Relaxed structures: Cmcm SnSe(010) on I4/m Ba2CaWO6(110)

2 cells of SnSe(010) on 1 of Ba2CaWO6(110), with [10-1] along [1-11]; the film is strained by −0.9% and −1.5% in the plane and +0.7% along its normal. The learned potential PET-MAD placed the film on the substrate, for up to three pairs of terminations. DFT then relaxed up to 6 Å on each side of the interface, with the rest of the substrate held and the rest of the film rigid, and the same atoms of each slab alone.

The interface (10 Ba, 5 Ca, 30 O, 16 Se, 16 Sn and 5 W atoms), relaxed in r2SCAN+rVV10:
82
Lattice="5.9258 0 0 -0.0021 5.9258 0 0 0 56" pbc="T T F"
Ca 2.968 2.967 6.703
O 4.609 4.611 6.834
O 1.331 1.327 6.923
O 4.614 1.333 6.888
O 1.331 4.609 6.892
W 5.922 5.922 7.091
Ba 2.964 0.005 8.868
Ba 0.005 2.96 8.865
O 5.886 5.888 8.896
O 3.002 2.999 9.054
O 1.604 1.609 10.955
O 4.319 1.605 11.017
W 2.963 2.965 10.99
O 1.607 4.323 11.014
Ca 0.001 0.001 11.096
O 4.32 4.321 11.07
O 2.924 2.925 12.937
Ba 2.963 0 13.111
Ba -0.001 2.963 13.111
O 0.038 0.038 13.285
W 0 0 15.206
O 4.567 1.358 15.206
Ca 2.962 2.963 15.206
O 1.357 4.567 15.206
O 4.566 4.568 15.152
O 1.358 1.358 15.26
O 5.886 5.888 17.126
Ba 2.963 0 17.301
Ba -0.001 2.963 17.301
O 3 3.001 17.475
O 1.604 1.605 19.341
Ca 0 0 19.395
O 4.321 1.605 19.395
W 2.962 2.963 19.395
O 1.603 4.321 19.395
O 4.32 4.321 19.449
O 2.921 2.919 21.317
Ba 2.964 0.006 21.467
Ba 0 2.964 21.467
O 0.029 0.079 21.657
O 1.343 4.554 23.539
O 4.541 4.595 23.506
W 0.004 0.011 23.592
O 1.39 1.348 23.646
O 4.593 1.4 23.592
Ca 2.977 2.963 23.617
Ba 0.102 2.982 25.546
Ba 2.986 5.843 25.549
O 5.868 5.878 25.479
O 2.823 3.17 25.928
Sn 3.36 2.619 27.955
Sn 0.585 5.386 28.575
Se 0.758 2.24 28.683
Se 3.744 5.223 28.694
Se 3.737 2.237 31.208
Se 0.75 5.226 31.233
Sn 0.496 2.402 31.51
Sn 3.573 5.477 31.513
Sn 5.329 0.633 34.399
Sn 2.365 3.596 34.399
Se 2.371 0.634 34.68
Se 5.333 3.597 34.68
Se 5.333 0.635 37.121
Se 2.369 3.598 37.121
Sn 2.368 0.634 37.402
Sn 5.329 3.597 37.402
Sn 3.847 2.114 40.31
Sn 0.883 5.077 40.31
Se 0.889 2.115 40.591
Se 3.851 5.078 40.591
Se 3.851 2.117 43.031
Se 0.887 5.08 43.031
Sn 0.886 2.116 43.312
Sn 3.847 5.079 43.312
Sn 5.027 0.597 46.252
Sn 2.064 3.56 46.252
Se 2.245 0.637 46.541
Se 5.207 3.6 46.541
Se 5.22 0.632 48.966
Se 2.256 3.595 48.966
Sn 2.104 0.565 49.256
Sn 5.066 3.528 49.256

The strained slab of Cmcm SnSe(010) alone (16 Se and 16 Sn atoms), relaxed in r2SCAN+rVV10:
32
Lattice="5.9258 0 0 -0.0021 5.9258 0 0 0 34.56" pbc="T T F"
Sn 3.687 2.265 6.882
Sn 0.727 5.224 6.879
Se 0.851 2.149 7.164
Se 3.817 5.108 7.164
Se 3.804 2.151 9.597
Se 0.839 5.116 9.595
Sn 0.674 2.282 9.877
Sn 3.634 5.247 9.876
Sn 5.532 0.725 12.824
Sn 2.568 3.688 12.824
Se 2.574 0.726 13.105
Se 5.536 3.689 13.105
Se 5.536 0.728 15.546
Se 2.572 3.691 15.546
Sn 2.57 0.727 15.827
Sn 5.532 3.69 15.827
Sn 4.05 2.207 18.735
Sn 1.086 5.17 18.735
Se 1.092 2.208 19.015
Se 4.054 5.171 19.015
Se 4.054 2.209 21.456
Se 1.09 5.172 21.456
Sn 1.088 2.208 21.737
Sn 4.05 5.171 21.737
Sn 5.23 0.689 24.677
Sn 2.266 3.652 24.677
Se 2.448 0.73 24.966
Se 5.41 3.692 24.966
Se 5.423 0.724 27.391
Se 2.459 3.687 27.391
Sn 2.307 0.657 27.681
Sn 5.269 3.62 27.681

The interface (10 Ba, 5 Ca, 30 O, 16 Se, 16 Sn and 5 W atoms), relaxed in r2SCAN+rVV10:
82
Lattice="5.9258 0 0 -0.0021 5.9258 0 0 0 56" pbc="T T F"
O 5.605 5.603 6.786
O 3.056 3.053 7.141
Ba 5.894 3.129 7.12
Ba 3.123 5.892 7.125
O 1.601 1.62 8.949
Ca 0.018 0.018 9.011
O 4.313 1.592 9.069
W 2.959 2.96 9.052
O 1.614 4.333 9.066
O 4.329 4.308 9.208
O 2.876 2.877 10.982
Ba 2.967 0.005 11.184
Ba 0.003 2.966 11.183
O 0.048 0.047 11.336
O 4.566 4.568 13.197
W 0 0 13.251
O 1.358 1.358 13.305
O 4.567 1.358 13.251
Ca 2.962 2.963 13.251
O 1.357 4.567 13.251
O 5.886 5.888 15.172
Ba 2.963 0 15.346
Ba -0.001 2.963 15.346
O 3 3.001 15.52
Ca 0 0 17.441
O 1.604 1.605 17.386
O 4.321 1.605 17.441
W 2.962 2.963 17.441
O 1.603 4.321 17.441
O 4.32 4.321 17.495
O 2.924 2.925 19.361
Ba 2.963 0 19.535
Ba -0.001 2.963 19.535
O 0.038 0.038 19.709
Ca 2.965 2.95 21.568
O 1.284 4.48 21.601
O 4.495 4.631 21.554
W 0.002 5.906 21.647
O 1.432 1.269 21.711
O 4.646 1.415 21.666
O 5.897 5.82 23.577
Ba 0.009 2.944 23.76
O 2.994 3.073 23.791
Ba 2.969 5.916 23.755
W 2.974 2.949 25.61
O 1.627 1.619 25.657
O 4.277 1.574 25.675
O 1.667 4.287 25.832
O 4.342 4.22 25.864
Ca 0 5.914 25.914
Sn 5.866 2.896 28.299
Sn 2.934 5.735 28.317
Se 3.013 2.79 28.56
Se 0.085 5.669 28.819
Se 0.019 2.761 31.09
Se 2.999 5.756 31.105
Sn 2.798 2.948 31.347
Sn 5.759 0.001 31.532
Sn 1.595 1.181 34.325
Sn 4.557 4.144 34.325
Se 4.563 1.183 34.606
Se 1.599 4.146 34.606
Se 1.6 1.184 37.047
Se 4.561 4.147 37.047
Sn 4.56 1.183 37.328
Sn 1.596 4.146 37.328
Sn 0.113 2.663 40.236
Sn 3.075 5.626 40.236
Se 3.081 2.664 40.517
Se 0.117 5.627 40.517
Se 0.118 2.665 42.957
Se 3.08 5.628 42.957
Sn 3.078 2.664 43.238
Sn 0.114 5.627 43.238
Sn 1.294 1.145 46.178
Sn 4.256 4.108 46.178
Se 4.437 1.186 46.467
Se 1.473 4.149 46.467
Se 1.486 1.181 48.892
Se 4.448 4.144 48.892
Sn 4.297 1.113 49.182
Sn 1.333 4.076 49.182
